Relaxed structures: Pm-3m SrMg(100) on I41/amd Mo2N(001)

1 cell of SrMg(100) on 1 of Mo2N(001), with [001] along [100]; the film is strained by +1.8% and +1.8% in the plane and −2.2% along its normal. The learned potential PET-MAD placed the film on the substrate, for up to three pairs of terminations. DFT then relaxed up to 6 Å on each side of the interface, with the rest of the substrate held and the rest of the film rigid, and the same atoms of each slab alone.

The interface (3 Mg, 12 Mo, 6 N and 3 Sr atoms), relaxed in r2SCAN+rVV10:
24
Lattice="4.2552 0 0 0 4.2552 0 0 0 34.56" pbc="T T F"
N 4.229 2.052 6.604
Mo 2.103 2.256 6.899
Mo 4.241 4.224 6.946
Mo 2.104 0.007 8.656
Mo 4.226 2.08 8.773
N 2.089 2.107 8.896
Mo 4.221 0.022 10.7
N 2.077 0.001 10.781
Mo 2.145 2.131 10.966
Mo 0.007 2.124 12.594
N 0.001 4.252 12.797
Mo 2.129 4.25 12.872
N 0.003 2.122 14.654
Mo 2.133 2.124 14.769
Mo 4.253 4.25 14.928
Mo 0.005 2.123 16.713
Mo 2.135 4.25 16.672
N 2.133 2.122 16.858
Mg 0.009 4.251 18.606
Sr 2.139 2.123 19.763
Mg 0.018 4.251 21.827
Sr 2.149 2.123 23.823
Mg 0.018 4.247 25.845
Sr 2.144 2.122 27.887

The strained slab of Pm-3m SrMg(100) alone (3 Mg and 3 Sr atoms), relaxed in r2SCAN+rVV10:
6
Lattice="4.2552 0 0 0 4.2552 0 0 0 24" pbc="T T F"
Mg 0.051 0.009 7.046
Sr 2.179 2.137 8.97
Mg 0.053 0.009 10.94
Sr 2.181 2.136 12.976
Mg 0.05 0.004 14.998
Sr 2.176 2.135 17.041

The interface (3 Mg, 12 Mo, 6 N and 3 Sr atoms), relaxed in r2SCAN+rVV10:
24
Lattice="4.2552 0 0 0 4.2552 0 0 0 38.4" pbc="T T F"
N 4.229 2.052 7.645
Mo 2.103 2.256 7.94
Mo 4.241 4.224 7.987
Mo 2.104 0.007 9.697
Mo 4.226 2.08 9.815
N 2.089 2.107 9.937
Mo 4.221 0.022 11.742
N 2.077 0.001 11.823
Mo 2.145 2.131 12.007
Mo 4.25 2.125 13.627
N 4.253 4.253 13.833
Mo 2.127 4.255 13.902
N 4.25 2.126 15.712
Mo 2.124 2.125 15.832
Mo 0.006 4.254 15.971
Mo 0.005 2.134 17.724
Mo 2.127 4.25 17.706
N 2.133 2.121 17.946
Sr 2.127 2.111 20.533
Mg 4.254 4.237 22.727
Sr 2.126 2.11 24.591
Mg 4.254 4.238 26.519
Sr 2.125 2.112 28.576
Mg 4.252 4.237 30.515

The strained slab of Pm-3m SrMg(100) alone (3 Mg and 3 Sr atoms), relaxed in r2SCAN+rVV10:
6
Lattice="4.2552 0 0 0 4.2552 0 0 0 24" pbc="T T F"
Sr 2.151 2.121 6.965
Mg 0.024 4.243 9.009
Sr 2.152 2.116 11.018
Mg 0.025 4.241 13.039
Sr 2.151 2.115 15.097
Mg 0.023 4.24 17.035
